Relaxed structures from a DFT study of Ruddlesden-Popper Sr4Ti3O10 with 1 Al for Ti and 1 Nb for Ti in 2 formula units; lowest arrangement found, stress-free

They can include metastable forms, forms that only their symmetry keeps from distorting, and reference structures, such as a clean host or a free molecule. Many lattices were held, and may come from another functional. Learned potentials proposed many of the starting structures, and made any amorphous part.

A crystal, started in the Ruddlesden–Popper n = 3 structure (AlNbSr8Ti4O20), loosely relaxed in PBEsol with the lattice free:
{"group": "C2", "cell": {"a": 5.488, "b": 28.094, "c": 5.487, "beta": 90.0}, "sites": [["Al", "2b", 0, 0.1414, 0.5], ["Nb", "2a", 0, 0.6401, 0], ["O", "2a", 0, 0.291, 0], ["O", "2a", 0, 0.4313, 0], ["O", "2a", 0, 0.5698, 0], ["O", "2a", 0, 0.7116, 0], ["O", "2b", 0, 0.071, 0.5], ["O", "2b", 0, 0.2099, 0.5], ["O", "2b", 0, 0.7917, 0.5], ["O", "2b", 0, 0.9313, 0.5], ["O", "4c", 0.2299, 0.5009, 0.2691], ["O", "4c", 0.2309, 0.0009, 0.2298], ["O", "4c", 0.2436, 0.1397, 0.7487], ["O", "4c", 0.2459, 0.3618, 0.7474], ["O", "4c", 0.247, 0.8619, 0.7544], ["O", "4c", 0.2487, 0.1397, 0.2563], ["Sr", "2a", 0, 0.0689, 0], ["Sr", "2a", 0, 0.2035, 0], ["Sr", "2a", 0, 0.7992, 0], ["Sr", "2a", 0, 0.9318, 0], ["Sr", "2b", 0, 0.2967, 0.5], ["Sr", "2b", 0, 0.4315, 0.5], ["Sr", "2b", 0, 0.5689, 0.5], ["Sr", "2b", 0, 0.7041, 0.5], ["Ti", "2a", 0, 0.3591, 0], ["Ti", "2a", 0, 0.4982, 0], ["Ti", "2b", 0, 0.0031, 0.5], ["Ti", "2b", 0, 0.8614, 0.5]]}

A crystal, started in the Ruddlesden–Popper n = 3 structure (AlNbSr8Ti4O20), loosely relaxed in PBEsol with the lattice free:
{"group": "Amm2", "cell": {"a": 5.491, "b": 5.491, "c": 28.066}, "sites": [["Al", "2b", 0.5, 0, 0.1385], ["Nb", "2a", 0, 0, 0.6372], ["O", "2a", 0, 0, 0.2881], ["O", "2a", 0, 0, 0.4284], ["O", "2a", 0, 0, 0.5669], ["O", "2a", 0, 0, 0.7087], ["O", "2b", 0.5, 0, 0.0682], ["O", "2b", 0.5, 0, 0.207], ["O", "2b", 0.5, 0, 0.7889], ["O", "2b", 0.5, 0, 0.9285], ["O", "8f", 0.2491, 0.2494, 0.359], ["O", "8f", 0.2495, 0.2495, 0.4981], ["O", "8f", 0.2537, 0.2462, 0.1367], ["Sr", "2a", 0, 0, 0.0657], ["Sr", "2a", 0, 0, 0.2005], ["Sr", "2a", 0, 0, 0.7964], ["Sr", "2a", 0, 0, 0.9292], ["Sr", "2b", 0.5, 0, 0.2939], ["Sr", "2b", 0.5, 0, 0.4288], ["Sr", "2b", 0.5, 0, 0.5657], ["Sr", "2b", 0.5, 0, 0.7012], ["Ti", "2a", 0, 0, 0.3563], ["Ti", "2a", 0, 0, 0.4954], ["Ti", "2b", 0.5, 0, 0.0003], ["Ti", "2b", 0.5, 0, 0.8586]]}

A crystal, started in the Ruddlesden–Popper n = 3 structure (AlNbSr8Ti4O20), relaxed in PBEsol with the lattice free:
{"group": "Cmmm", "cell": {"a": 5.492, "b": 28.052, "c": 5.492}, "sites": [["Al", "2c", 0, 0.5, 0.5], ["Nb", "2a", 0, 0, 0], ["O", "4i", 0, 0.0701, 0], ["O", "4i", 0, 0.2103, 0], ["O", "4j", 0, 0.291, 0.5], ["O", "4j", 0, 0.4308, 0.5], ["O", "8o", 0.2457, 0.5, 0.2543], ["O", "16r", 0.2489, 0.139, 0.2489], ["Sr", "4i", 0, 0.298, 0], ["Sr", "4i", 0, 0.4308, 0], ["Sr", "4j", 0, 0.0694, 0.5], ["Sr", "4j", 0, 0.2031, 0.5], ["Ti", "4i", 0, 0.1423, 0], ["Ti", "4j", 0, 0.3619, 0.5]]}

A crystal, started in the Ruddlesden–Popper n = 3 structure (AlNbSr8Ti4O20), relaxed in r2SCAN+rVV10 with the lattice free:
{"group": "Cmmm", "cell": {"a": 5.496, "b": 28.126, "c": 5.495}, "sites": [["Al", "2c", 0, 0.5, 0.5], ["Nb", "2a", 0, 0, 0], ["O", "4i", 0, 0.07, 0], ["O", "4i", 0, 0.21, 0], ["O", "4j", 0, 0.2912, 0.5], ["O", "4j", 0, 0.431, 0.5], ["O", "8o", 0.2454, 0.5, 0.2545], ["O", "16r", 0.249, 0.1388, 0.2489], ["Sr", "4i", 0, 0.2979, 0], ["Sr", "4i", 0, 0.4309, 0], ["Sr", "4j", 0, 0.0693, 0.5], ["Sr", "4j", 0, 0.2032, 0.5], ["Ti", "4i", 0, 0.142, 0], ["Ti", "4j", 0, 0.3622, 0.5]]}

A crystal, started in the Ruddlesden–Popper n = 3 structure (AlNbSr8Ti4O20), relaxed in LDA with the lattice free:
{"group": "C2/m", "cell": {"a": 5.44, "b": 27.805, "c": 5.44, "beta": 90.0}, "sites": [["Al", "2d", 0, 0.5, 0.5], ["Nb", "2a", 0, 0, 0], ["O", "4g", 0, 0.0704, 0], ["O", "4g", 0, 0.2106, 0], ["O", "4h", 0, 0.2908, 0.5], ["O", "4h", 0, 0.4308, 0.5], ["O", "4i", 0.2311, 0.5, 0.2405], ["O", "4i", 0.2406, 0, 0.2688], ["O", "8j", 0.2461, 0.1391, 0.7482], ["O", "8j", 0.2482, 0.361, 0.7539], ["Sr", "4g", 0, 0.2979, 0], ["Sr", "4g", 0, 0.4305, 0], ["Sr", "4h", 0, 0.0696, 0.5], ["Sr", "4h", 0, 0.2032, 0.5], ["Ti", "4g", 0, 0.1424, 0], ["Ti", "4h", 0, 0.3619, 0.5]]}
